Relaxed structures from a DFT study of the perfect 60° dislocation in AlP (F-43m)

They can include metastable forms and reference structures, such as a clean host or a free molecule. Learned potentials proposed many of the starting structures, and made any amorphous part.

A clean dipole's atoms and cell (144 Al and 144 P atoms), relaxed in r2SCAN:
288
Lattice="18.2019 -18.9378 -0.9001 22.1493 18.9378 0.6589 0 0 7.7474" pbc="T T T"
P 19.257 -17.775 0.022
P 17.298 -1.953 0.043
Al 19.481 -1.157 0.022
P 25.795 1.21 -0.038
P 21.995 -14.602 0.133
Al 17.549 -13.78 0.143
P 23.872 -2.011 0.077
Al 12.93 -1.194 0.138
Al 25.994 -1.116 0.11
P 15.298 -14.562 0.172
P 17.654 -11.412 0.206
Al 19.903 -10.642 0.201
P 19.906 -8.271 0.21
Al 15.429 -7.455 0.235
Al 22.154 -7.514 0.23
P 15.331 -5.103 0.203
P 22.061 -5.143 0.175
Al 17.535 -4.314 0.156
Al 24.294 -4.341 0.202
P 10.766 -1.951 0.172
P 24.427 -11.484 0.257
Al 13.242 -10.552 0.273
P 26.747 -8.266 0.326
P 13.206 -8.207 0.309
P 29.051 -4.891 0.324
Al 10.908 -4.3 0.33
P 11.025 -11.314 0.36
Al 26.706 -10.719 0.389
Al 8.781 -7.531 0.449
Al 28.988 -7.369 0.396
P 8.762 -5.211 0.51
Al 31.413 -4.19 0.48
P 31.799 -1.808 0.522
Al 4.431 -4.377 0.647
Al 6.804 -1.247 0.65
Al 34.163 -1.101 0.601
P 4.587 -2.032 0.732
P 34.818 1.217 0.74
Al 37.088 2.023 0.721
Al 3.363 1.976 0.907
Al 30.867 2.4 0.862
Al 33.174 5.306 0.939
P 7.895 0.842 0.965
P 30.936 4.667 1.063
Al 6.127 5.042 1.111
Al 28.715 8.336 1.146
P 28.701 10.663 1.204
Al 26.714 4.986 1.277
P 26.579 7.37 1.256
Al 24.33 11.362 1.33
P 10.841 4.208 1.446
P 13.048 7.51 1.412
Al 22.113 8.268 1.432
P 22.084 10.626 1.405
P 15.329 10.694 1.405
Al 17.609 11.447 1.433
P 24.372 13.728 1.375
P 17.721 13.822 1.445
Al 20.001 14.6 1.443
P 24.469 4.341 1.53
Al 13.129 5.112 1.51
P 19.874 7.503 1.48
Al 15.32 8.302 1.457
P 20.305 16.962 1.503
Al 22.579 17.776 1.477
P 17.756 4.371 1.592
Al 19.992 5.142 1.58
Al 11.604 1.995 1.744
P 15.85 1.21 1.804
P 22.538 1.189 1.843
Al 18.047 2.014 1.787
Al 24.729 2.025 1.887
Al 18.239 -16.942 1.979
P 20.593 -1.979 1.982
Al 22.772 -1.167 1.991
Al 16.204 -1.143 1.976
P 28.757 0.11 1.977
P 18.622 -14.585 2.072
Al 20.905 -13.802 2.078
Al 14.274 -13.708 2.123
P 21.029 -11.42 2.138
Al 16.561 -10.602 2.149
Al 18.773 -7.477 2.143
P 18.67 -5.112 2.101
Al 20.894 -4.341 2.094
P 14.055 -1.988 2.05
P 27.321 -1.639 2.053
Al 9.649 -1.354 2.121
P 14.328 -11.357 2.196
Al 23.307 -10.67 2.189
P 23.337 -8.264 2.178
P 16.544 -8.243 2.169
Al 25.596 -7.442 2.239
P 25.572 -5.001 2.163
Al 14.216 -4.336 2.15
Al 27.843 -4.095 2.215
Al 12.088 -7.438 2.26
P 12.011 -5.089 2.261
P 9.891 -8.259 2.372
P 30.116 -8.218 2.355
P 32.508 -5.036 2.428
Al 30.969 -0.705 2.44
Al 7.655 -4.524 2.474
Al 34.832 -4.305 2.483
P 35.186 -1.941 2.538
Al 37.491 -1.141 2.549
P 5.435 -5.228 2.569
P 7.594 -2.227 2.583
Al 3.671 -1.146 2.69
P 38.094 1.185 2.655
Al 33.923 2.158 2.7
P 4.399 1.145 2.822
P 31.668 1.494 2.804
Al 6.795 1.78 2.843
P 34.203 4.473 2.85
P 7.241 4.189 3.046
Al 29.786 5.312 3.033
Al 32.055 8.353 2.974
P 29.823 7.632 3.067
P 27.787 4.122 3.165
Al 25.478 8.156 3.232
Al 27.591 11.385 3.162
P 9.637 7.357 3.259
Al 11.874 8.273 3.335
P 25.409 10.523 3.252
Al 20.985 11.425 3.348
Al 14.198 11.496 3.334
Al 23.33 14.571 3.326
Al 9.582 4.885 3.357
P 16.477 7.523 3.408
P 23.228 7.473 3.367
Al 18.736 8.286 3.411
P 18.728 10.656 3.371
P 21.075 13.79 3.371
P 23.579 16.935 3.398
P 21.136 4.343 3.531
P 14.329 4.354 3.484
Al 23.352 5.127 3.467
Al 16.583 5.151 3.509
P 19.191 1.2 3.744
Al 14.651 2.001 3.697
Al 21.388 1.994 3.744
P 12.446 1.137 3.759
Al 28.216 1.645 3.845
P 19.283 -17.778 3.901
P 17.301 -1.956 3.931
P 23.91 -1.984 3.937
Al 12.901 -1.203 3.937
Al 19.482 -1.16 3.904
P 25.88 1.253 3.864
P 15.295 -14.56 4.049
P 22.001 -14.608 4.01
Al 17.547 -13.777 4.017
P 22.068 -5.131 4.044
Al 17.538 -4.316 4.033
Al 26.044 -1.081 3.994
P 24.431 -11.494 4.135
P 17.654 -11.409 4.078
Al 13.242 -10.553 4.147
Al 19.903 -10.637 4.073
P 19.908 -8.265 4.081
Al 15.431 -7.457 4.115
Al 22.157 -7.505 4.101
P 15.335 -5.105 4.09
Al 24.301 -4.324 4.074
P 10.735 -1.939 4.114
P 11.029 -11.317 4.229
P 26.746 -8.26 4.198
P 13.209 -8.21 4.183
P 29.044 -4.878 4.194
Al 10.887 -4.297 4.201
Al 26.704 -10.708 4.257
Al 8.779 -7.538 4.333
Al 28.987 -7.358 4.262
P 8.755 -5.219 4.396
Al 31.407 -4.181 4.354
P 31.788 -1.8 4.392
Al 4.425 -4.381 4.528
Al 34.152 -1.103 4.476
P 4.571 -2.038 4.617
Al 6.774 -1.233 4.561
P 34.805 1.214 4.637
Al 37.079 2.026 4.605
P 7.741 0.887 4.747
Al 30.512 2.391 4.698
Al 3.406 1.966 4.796
Al 33.166 5.301 4.802
P 30.953 4.643 4.914
Al 6.133 5.025 4.985
Al 28.715 8.331 5.029
Al 26.734 4.94 5.146
P 28.699 10.658 5.085
P 26.59 7.34 5.16
Al 24.327 11.365 5.2
P 10.799 4.02 5.33
P 13.031 7.447 5.287
Al 15.3 8.277 5.33
Al 22.111 8.267 5.305
P 22.082 10.625 5.279
P 15.322 10.676 5.279
Al 17.604 11.439 5.306
P 24.367 13.728 5.25
P 17.72 13.816 5.317
Al 20.002 14.598 5.315
Al 22.587 17.776 5.35
P 24.475 4.344 5.416
Al 13.053 5.014 5.39
P 19.873 7.501 5.352
P 20.31 16.959 5.374
P 17.758 4.369 5.465
Al 19.992 5.14 5.451
Al 18.04 2.012 5.647
P 15.834 1.213 5.654
P 22.519 1.183 5.711
Al 11.063 1.527 5.707
Al 24.698 2.022 5.728
Al 18.237 -16.941 5.84
Al 16.169 -1.146 5.844
P 28.687 -0.092 5.801
P 18.623 -14.585 5.942
Al 20.904 -13.8 5.949
P 14.001 -1.957 5.914
P 20.605 -1.982 5.855
Al 22.785 -1.17 5.854
Al 14.264 -13.715 6
P 21.023 -11.421 6.008
Al 16.56 -10.608 6.024
P 23.324 -8.276 6.049
P 16.546 -8.25 6.044
Al 18.776 -7.48 6.018
P 18.675 -5.115 5.976
P 25.543 -5.045 6.037
Al 14.202 -4.311 6.018
Al 20.899 -4.344 5.969
P 27.243 -1.791 5.964
Al 9.754 -0.783 5.994
P 14.325 -11.362 6.071
Al 23.3 -10.674 6.058
Al 25.58 -7.466 6.113
Al 12.085 -7.443 6.13
P 12.004 -5.091 6.125
Al 27.807 -4.162 6.104
P 9.892 -8.278 6.247
P 30.115 -8.21 6.223
P 32.511 -5.034 6.297
Al 7.707 -4.399 6.348
Al 30.918 -0.752 6.333
P 5.49 -5.17 6.442
Al 34.835 -4.306 6.355
P 7.79 -2.08 6.44
P 35.188 -1.944 6.408
Al 37.493 -1.144 6.418
P 38.102 1.181 6.522
Al 3.657 -1.146 6.57
P 31.575 1.49 6.597
Al 33.864 2.159 6.58
P 4.438 1.134 6.732
P 34.184 4.471 6.724
Al 6.872 1.748 6.758
Al 32.052 8.334 6.844
P 7.243 4.173 6.938
Al 29.825 5.272 6.872
P 29.819 7.598 6.944
Al 27.61 11.43 7.035
P 27.845 4.017 7.095
P 9.637 7.369 7.123
Al 25.472 8.194 7.095
P 25.422 10.561 7.121
Al 9.579 4.905 7.152
P 23.229 7.483 7.239
Al 11.876 8.279 7.19
P 18.729 10.658 7.245
Al 20.985 11.425 7.222
Al 14.198 11.499 7.203
P 21.071 13.79 7.245
Al 23.325 14.566 7.202
Al 23.343 5.133 7.341
P 16.481 7.531 7.281
Al 18.74 8.29 7.283
P 23.57 16.932 7.277
P 21.13 4.345 7.404
P 14.343 4.366 7.352
Al 16.59 5.161 7.378
Al 28.102 1.505 7.549
P 12.564 1.141 7.593
P 19.184 1.203 7.617
Al 14.722 2.024 7.584
Al 21.389 1.996 7.622

A clean dipole's atoms and cell (144 Al and 144 P atoms), relaxed in r2SCAN:
288
Lattice="18.2447 -19.0472 -0.8738 21.8861 19.0472 0.4281 0 0 7.7474" pbc="T T T"
P 23.914 -0.42 -0.278
P 22.186 -3.573 -0.03
Al 17.656 -2.766 -0.042
Al 24.412 -2.765 -0.027
P 20.128 -6.739 0.131
Al 22.354 -5.949 0.103
P 15.495 -3.605 0.055
P 29.262 -3.298 0.13
P 19.925 -16.268 0.199
Al 22.214 -15.466 0.195
P 22.371 -13.083 0.215
Al 17.927 -12.29 0.248
Al 24.647 -12.318 0.223
P 17.963 -9.919 0.248
P 24.699 -9.912 0.196
Al 20.187 -9.115 0.196
Al 26.956 -9.101 0.227
P 26.965 -6.668 0.158
Al 15.673 -5.961 0.203
Al 29.218 -5.776 0.215
P 10.655 -0.634 0.224
Al 15.558 -15.478 0.255
P 15.705 -13.11 0.311
Al 13.559 -9.148 0.368
P 13.498 -6.807 0.375
Al 11.185 -2.908 0.41
Al 31.721 -2.672 0.419
P 11.353 -9.94 0.491
Al 9.112 -6.152 0.597
P 39.047 -0.423 0.58
Al 34.709 0.411 0.614
P 6.875 -6.812 0.706
P 9.093 -3.854 0.721
P 32.409 -0.367 0.67
P 35.219 2.748 0.746
Al 4.982 -2.734 0.859
Al 31.034 3.793 0.905
Al 33.254 6.783 0.859
P 5.576 -0.415 1.045
Al 7.946 0.313 1.041
Al 1.202 0.429 1.017
P 28.844 3.007 1.029
P 31.017 6.106 0.96
P 8.545 2.656 1.091
Al 26.586 6.829 1.124
Al 28.772 9.911 1.061
Al 10.943 3.345 1.202
P 10.926 5.803 1.18
P 24.414 5.963 1.241
Al 13.171 6.689 1.242
P 13.184 9.12 1.187
P 26.55 9.163 1.151
Al 22.162 9.922 1.244
Al 24.445 13.125 1.236
Al 24.537 3.606 1.3
P 17.745 5.931 1.307
Al 19.972 6.732 1.299
P 19.938 9.108 1.273
Al 15.447 9.907 1.252
P 15.516 12.306 1.255
P 22.221 12.293 1.277
Al 17.792 13.081 1.296
P 24.628 15.49 1.319
P 15.658 2.744 1.364
P 22.377 2.754 1.395
Al 17.884 3.552 1.391
P 17.997 15.457 1.356
Al 20.291 16.279 1.361
P 13.864 -0.495 1.468
P 20.574 -0.423 1.636
P 27.224 -0.357 1.647
Al 16.033 0.377 1.55
Al 22.756 0.403 1.622
P 18.804 -3.578 1.917
Al 21.002 -2.774 1.878
Al 29.139 0.875 1.888
P 25.659 -3.522 1.952
Al 14.363 -2.798 1.973
Al 27.919 -2.663 2
Al 18.851 -15.461 2.143
P 21.312 -9.904 2.135
Al 23.558 -9.117 2.124
P 16.79 -6.756 2.139
P 23.523 -6.726 2.054
Al 18.99 -5.945 2.06
Al 25.766 -5.914 2.074
P 16.602 -16.297 2.18
P 19.017 -13.088 2.178
Al 21.263 -12.286 2.152
P 28.073 -9.948 2.179
Al 16.86 -9.119 2.189
P 30.347 -6.636 2.178
Al 14.646 -12.285 2.261
P 14.655 -9.934 2.292
Al 12.393 -6.038 2.328
Al 32.647 -5.919 2.314
P 12.268 -3.705 2.326
Al 10.244 -9.196 2.447
P 32.813 -3.528 2.363
Al 35.166 -2.768 2.423
P 10.215 -6.88 2.51
P 35.724 -0.433 2.54
Al 38.011 0.404 2.524
Al 31.534 0.652 2.647
Al 5.829 -5.991 2.664
Al 8.138 -2.987 2.692
Al 34.25 3.642 2.701
P 5.91 -3.644 2.773
P 32.037 2.944 2.815
P 34.32 5.982 2.777
P 2.241 -0.394 2.949
Al 29.919 6.846 2.918
P 8.747 -0.71 2.994
Al 4.544 0.421 2.979
P 5.065 2.768 3.003
Al 7.409 3.493 3.025
Al 27.737 3.771 2.993
P 7.516 5.899 3.04
P 27.704 6.09 3.044
P 29.885 9.167 2.978
Al 9.8 6.66 3.1
Al 25.462 9.949 3.103
Al 12.062 9.966 3.107
P 12.2 2.646 3.169
P 25.649 2.8 3.238
P 14.346 5.912 3.197
P 21.1 5.937 3.239
Al 16.593 6.717 3.233
Al 23.301 6.758 3.183
P 16.576 9.107 3.196
P 23.258 9.121 3.173
Al 18.823 9.902 3.21
P 18.893 12.281 3.229
P 25.492 12.298 3.158
Al 21.14 13.095 3.223
Al 12.628 0.272 3.317
P 19.05 2.756 3.348
Al 14.446 3.513 3.266
Al 21.249 3.568 3.32
P 21.347 15.466 3.289
Al 23.604 16.314 3.269
P 17.22 -0.422 3.53
Al 19.41 0.396 3.537
Al 26.054 0.472 3.543
P 23.913 -0.42 3.596
P 22.186 -3.573 3.843
Al 17.656 -2.766 3.832
Al 24.412 -2.765 3.847
P 15.495 -3.605 3.929
P 20.128 -6.739 4.005
P 26.965 -6.668 4.032
Al 22.354 -5.949 3.977
P 29.262 -3.298 4.004
P 19.925 -16.268 4.072
Al 15.558 -15.478 4.128
Al 22.214 -15.466 4.068
P 22.371 -13.083 4.089
Al 17.927 -12.29 4.122
Al 24.647 -12.318 4.097
P 17.963 -9.919 4.121
P 24.699 -9.912 4.069
Al 20.187 -9.115 4.07
Al 26.956 -9.101 4.101
Al 15.673 -5.961 4.076
Al 29.218 -5.776 4.089
P 10.655 -0.634 4.097
P 15.705 -13.11 4.185
Al 13.559 -9.148 4.242
P 13.498 -6.807 4.249
Al 11.185 -2.908 4.284
Al 31.721 -2.672 4.293
P 11.353 -9.94 4.364
Al 9.112 -6.152 4.471
P 32.411 -0.368 4.544
P 39.047 -0.423 4.453
Al 34.71 0.411 4.488
P 6.875 -6.812 4.579
P 9.093 -3.854 4.595
P 35.219 2.748 4.619
Al 4.982 -2.734 4.733
Al 33.254 6.783 4.733
Al 31.033 3.793 4.778
P 31.017 6.107 4.834
P 5.576 -0.415 4.919
Al 7.946 0.313 4.914
Al 1.202 0.429 4.891
P 28.844 3.008 4.902
Al 28.773 9.911 4.935
P 8.545 2.655 4.964
Al 26.586 6.829 4.998
P 26.55 9.163 5.025
Al 10.943 3.345 5.076
P 10.926 5.803 5.054
P 24.414 5.963 5.115
Al 13.171 6.689 5.115
P 13.184 9.12 5.061
P 19.938 9.108 5.146
Al 15.447 9.908 5.126
Al 22.162 9.922 5.118
P 15.516 12.306 5.129
Al 24.445 13.125 5.11
P 15.658 2.744 5.237
Al 24.538 3.606 5.173
P 17.745 5.931 5.181
Al 19.972 6.732 5.172
P 22.221 12.292 5.151
Al 17.792 13.081 5.169
P 17.997 15.457 5.23
P 24.628 15.49 5.192
Al 20.291 16.279 5.235
P 13.864 -0.495 5.342
P 22.377 2.754 5.268
Al 17.884 3.552 5.265
Al 16.033 0.377 5.424
P 20.574 -0.424 5.51
P 27.224 -0.357 5.52
Al 22.756 0.403 5.496
P 18.804 -3.578 5.791
P 25.659 -3.522 5.825
Al 14.363 -2.798 5.846
Al 21.002 -2.774 5.752
Al 29.141 0.874 5.755
P 23.523 -6.726 5.928
Al 18.99 -5.945 5.934
Al 25.766 -5.914 5.948
Al 27.919 -2.663 5.873
Al 18.851 -15.461 6.016
Al 21.263 -12.286 6.026
P 21.312 -9.904 6.008
Al 23.558 -9.117 5.997
P 16.79 -6.756 6.013
P 16.602 -16.297 6.053
P 19.017 -13.088 6.052
Al 14.646 -12.286 6.135
P 28.073 -9.948 6.053
Al 16.86 -9.119 6.063
P 30.347 -6.636 6.052
P 14.655 -9.934 6.165
Al 12.393 -6.039 6.202
Al 32.647 -5.919 6.188
P 12.268 -3.705 6.2
P 32.813 -3.528 6.237
Al 10.244 -9.196 6.321
Al 35.166 -2.768 6.297
P 10.215 -6.88 6.383
P 35.724 -0.433 6.414
Al 38.011 0.404 6.398
Al 5.829 -5.991 6.538
Al 31.534 0.652 6.518
P 5.91 -3.644 6.647
Al 8.138 -2.987 6.566
Al 34.25 3.642 6.574
P 32.037 2.944 6.689
P 34.319 5.982 6.651
P 2.241 -0.394 6.822
Al 29.918 6.846 6.791
P 8.747 -0.71 6.868
Al 4.544 0.421 6.853
P 5.065 2.768 6.877
Al 7.409 3.493 6.899
Al 27.737 3.77 6.867
P 7.516 5.899 6.913
P 27.704 6.089 6.918
P 29.885 9.167 6.852
P 12.2 2.646 7.043
Al 9.8 6.66 6.974
P 23.258 9.121 7.047
Al 25.462 9.949 6.977
Al 12.062 9.966 6.981
P 25.492 12.298 7.032
P 25.649 2.8 7.112
Al 14.446 3.513 7.14
P 14.346 5.912 7.071
P 21.1 5.937 7.112
Al 16.593 6.717 7.107
Al 23.301 6.758 7.057
P 16.576 9.107 7.069
Al 18.823 9.902 7.084
P 18.893 12.281 7.103
Al 21.14 13.095 7.097
Al 23.604 16.314 7.143
Al 12.628 0.272 7.19
P 19.05 2.756 7.222
Al 21.249 3.569 7.194
P 21.347 15.466 7.163
P 17.22 -0.422 7.404
Al 19.41 0.396 7.411
Al 26.055 0.472 7.417

A clean dipole's atoms and cell (144 Al and 144 P atoms), relaxed in r2SCAN:
288
Lattice="18.2327 -19.0479 -0.8271 21.9196 19.0479 0.6285 0 0 7.7474" pbc="T T T"
P 17.253 -0.417 -0.086
P 23.942 -0.425 -0.071
Al 12.754 0.294 0.036
Al 17.668 -2.771 0.127
P 19.919 -16.276 0.217
Al 22.213 -15.474 0.224
P 15.497 -3.6 0.197
P 22.2 -3.58 0.151
Al 24.427 -2.773 0.161
Al 15.557 -15.491 0.265
P 15.702 -13.122 0.333
P 22.367 -13.089 0.282
Al 17.925 -12.3 0.291
Al 24.642 -12.323 0.332
P 17.96 -9.925 0.314
P 24.698 -9.916 0.326
Al 20.187 -9.126 0.291
P 20.13 -6.747 0.257
P 26.97 -6.675 0.334
Al 15.669 -5.967 0.29
Al 22.359 -5.959 0.254
P 29.275 -3.307 0.322
Al 13.558 -9.178 0.371
Al 26.955 -9.108 0.397
P 13.502 -6.839 0.356
Al 29.225 -5.784 0.404
Al 11.165 -2.962 0.44
P 11.345 -9.947 0.484
Al 9.086 -6.118 0.58
Al 31.735 -2.678 0.615
P 6.86 -6.812 0.672
P 9.036 -3.809 0.67
Al 4.979 -2.715 0.783
P 39.049 -0.431 0.776
Al 8.399 0.203 0.794
Al 34.733 0.405 0.812
P 10.812 -0.684 0.928
P 5.699 -0.452 0.93
P 32.432 -0.375 0.867
P 35.246 2.743 0.946
Al 1.18 0.421 0.96
P 8.62 2.624 1.104
Al 31.059 3.785 1.096
P 31.042 6.099 1.149
Al 33.279 6.776 1.057
P 28.868 3 1.216
Al 28.797 9.911 1.239
P 10.951 5.819 1.328
Al 26.612 6.826 1.305
P 13.204 9.121 1.336
P 26.576 9.159 1.324
Al 10.952 3.378 1.364
P 24.439 5.958 1.419
Al 13.195 6.695 1.401
P 19.962 9.106 1.437
Al 15.468 9.906 1.409
Al 22.187 9.92 1.411
P 15.536 12.302 1.408
P 22.245 12.287 1.436
Al 24.471 13.121 1.394
Al 24.564 3.602 1.484
P 17.771 5.936 1.479
Al 20 6.734 1.472
Al 17.813 13.077 1.452
P 18.015 15.452 1.509
P 24.658 15.48 1.462
Al 20.31 16.272 1.515
P 15.692 2.749 1.564
P 22.403 2.749 1.581
Al 17.917 3.563 1.578
P 27.249 -0.364 1.844
Al 22.781 0.399 1.827
P 20.596 -0.425 1.859
Al 16.166 0.404 1.859
P 14.024 -0.459 1.959
P 18.807 -3.58 2.086
P 25.672 -3.529 2.138
Al 14.405 -2.818 2.147
Al 21.012 -2.781 2.059
Al 29.166 0.868 2.075
P 16.6 -16.309 2.189
Al 18.852 -15.473 2.164
P 19.014 -13.097 2.222
Al 21.263 -12.299 2.223
P 21.312 -9.915 2.231
P 16.781 -6.755 2.232
P 23.527 -6.734 2.205
Al 18.988 -5.951 2.185
Al 25.771 -5.922 2.248
Al 27.934 -2.672 2.192
Al 14.64 -12.292 2.278
P 14.646 -9.937 2.314
Al 16.853 -9.123 2.252
Al 23.559 -9.128 2.254
Al 12.417 -6.149 2.327
P 12.341 -3.843 2.267
P 28.075 -9.957 2.356
Al 10.229 -9.203 2.435
P 30.353 -6.645 2.369
P 10.204 -6.887 2.48
Al 32.654 -5.926 2.512
Al 5.809 -6 2.63
P 32.822 -3.535 2.561
Al 35.177 -2.773 2.624
P 5.858 -3.659 2.716
Al 8.071 -2.982 2.652
P 35.74 -0.44 2.741
Al 38.031 0.394 2.728
Al 4.555 0.393 2.806
Al 31.557 0.647 2.84
P 2.235 -0.404 2.869
Al 34.277 3.639 2.901
P 8.578 -0.665 2.969
P 5.084 2.748 2.969
P 32.063 2.939 3.008
Al 7.431 3.46 3.022
P 34.345 5.981 2.979
P 7.528 5.878 3.092
Al 29.943 6.838 3.104
P 10.781 -0.874 3.177
Al 27.763 3.763 3.18
P 27.728 6.081 3.226
Al 9.803 6.652 3.235
P 29.906 9.158 3.157
P 23.28 9.114 3.342
Al 25.484 9.942 3.275
Al 12.077 9.959 3.253
P 25.507 12.288 3.321
P 12.217 2.673 3.391
P 25.673 2.793 3.424
P 14.368 5.916 3.363
P 21.125 5.934 3.413
Al 16.618 6.718 3.404
Al 23.327 6.754 3.359
P 16.597 9.105 3.355
Al 18.846 9.899 3.374
P 18.915 12.277 3.386
Al 21.164 13.09 3.381
P 21.37 15.459 3.439
Al 23.63 16.307 3.407
P 19.079 2.754 3.537
Al 14.479 3.524 3.465
Al 21.278 3.568 3.505
Al 26.081 0.466 3.739
P 17.279 -0.417 3.835
P 23.939 -0.425 3.797
Al 12.72 0.367 3.774
Al 19.463 0.4 3.782
P 22.198 -3.579 4.02
Al 17.676 -2.773 4.016
Al 24.426 -2.773 4.033
P 19.929 -16.28 4.09
Al 15.554 -15.49 4.135
Al 22.228 -15.497 4.096
P 20.129 -6.745 4.126
Al 22.358 -5.956 4.125
P 15.504 -3.603 4.102
Al 11.178 -3.05 4.137
P 15.702 -13.123 4.199
P 22.373 -13.105 4.155
Al 17.924 -12.298 4.163
Al 24.648 -12.343 4.201
P 17.959 -9.924 4.183
P 24.7 -9.929 4.199
Al 20.186 -9.123 4.163
P 26.969 -6.676 4.207
Al 15.669 -5.969 4.177
P 29.273 -3.307 4.196
Al 13.555 -9.167 4.273
Al 26.954 -9.109 4.27
P 13.495 -6.826 4.292
Al 29.224 -5.785 4.277
P 11.34 -9.937 4.362
Al 9.1 -6.161 4.439
P 6.865 -6.822 4.543
P 9.063 -3.864 4.531
Al 31.733 -2.678 4.489
P 39.075 -0.433 4.65
Al 4.949 -2.754 4.683
P 32.425 -0.375 4.74
Al 34.726 0.406 4.686
P 5.442 -0.412 4.805
Al 1.222 0.415 4.831
P 35.244 2.742 4.819
Al 7.725 0.339 4.895
Al 33.278 6.782 4.933
P 8.521 2.653 4.99
Al 31.059 3.787 4.971
P 31.042 6.101 5.023
P 28.87 2.999 5.09
Al 28.796 9.904 5.113
P 10.933 5.793 5.207
Al 26.612 6.824 5.179
P 13.2 9.112 5.21
P 26.575 9.156 5.198
Al 10.922 3.339 5.269
P 24.439 5.958 5.292
Al 13.184 6.681 5.278
Al 19.997 6.73 5.346
P 19.96 9.103 5.311
Al 15.465 9.902 5.283
Al 22.185 9.917 5.286
P 15.535 12.299 5.282
P 22.239 12.285 5.312
Al 17.814 13.076 5.325
Al 24.463 13.118 5.273
P 24.629 15.481 5.345
P 15.685 2.744 5.436
Al 24.565 3.603 5.358
P 17.769 5.927 5.352
P 18.02 15.452 5.382
Al 20.318 16.274 5.386
P 22.404 2.75 5.455
Al 17.916 3.551 5.451
P 20.62 -0.427 5.738
P 27.247 -0.363 5.717
Al 16.04 0.386 5.708
Al 22.796 0.402 5.704
P 13.83 -0.457 5.788
Al 21.024 -2.783 5.935
Al 18.852 -15.472 6.033
P 18.822 -3.584 5.963
P 25.67 -3.53 6.011
Al 14.353 -2.797 6.01
Al 29.163 0.869 5.957
P 16.599 -16.306 6.061
P 19.013 -13.095 6.093
Al 21.263 -12.299 6.089
P 21.31 -9.914 6.101
Al 16.86 -9.129 6.127
Al 23.558 -9.129 6.123
P 16.794 -6.762 6.106
P 23.525 -6.735 6.076
Al 18.997 -5.955 6.059
Al 25.77 -5.922 6.121
Al 27.932 -2.672 6.065
Al 14.646 -12.311 6.15
P 14.662 -9.964 6.183
P 28.076 -9.952 6.228
P 30.354 -6.644 6.242
Al 12.362 -6.015 6.214
P 12.215 -3.655 6.17
Al 10.234 -9.188 6.318
P 10.192 -6.867 6.373
Al 32.655 -5.925 6.385
P 32.824 -3.534 6.433
Al 5.829 -5.976 6.497
Al 8.147 -2.871 6.478
Al 35.179 -2.773 6.494
P 8.949 -0.702 6.479
P 5.931 -3.634 6.581
P 35.741 -0.439 6.609
Al 38.031 0.396 6.591
Al 31.556 0.646 6.717
P 2.23 -0.404 6.776
Al 4.549 0.39 6.825
Al 34.276 3.636 6.774
P 5.081 2.749 6.869
P 32.063 2.937 6.882
Al 7.427 3.48 6.937
P 34.345 5.976 6.85
P 7.526 5.89 6.985
Al 29.945 6.843 6.979
P 29.911 9.164 7.033
Al 27.763 3.765 7.052
P 27.73 6.084 7.1
Al 9.803 6.659 7.111
Al 25.489 9.95 7.148
Al 12.078 9.961 7.126
P 14.365 5.905 7.236
Al 23.328 6.757 7.233
P 16.595 9.102 7.228
P 23.285 9.118 7.216
Al 18.844 9.897 7.247
P 25.524 12.298 7.191
P 12.225 2.615 7.262
P 25.674 2.794 7.298
Al 14.466 3.509 7.334
P 21.126 5.935 7.287
Al 16.614 6.713 7.275
P 18.912 12.275 7.261
Al 21.16 13.089 7.257
P 21.362 15.457 7.318
Al 23.619 16.308 7.3
P 19.078 2.754 7.412
Al 21.277 3.567 7.378
Al 19.446 0.397 7.63
Al 26.083 0.467 7.616
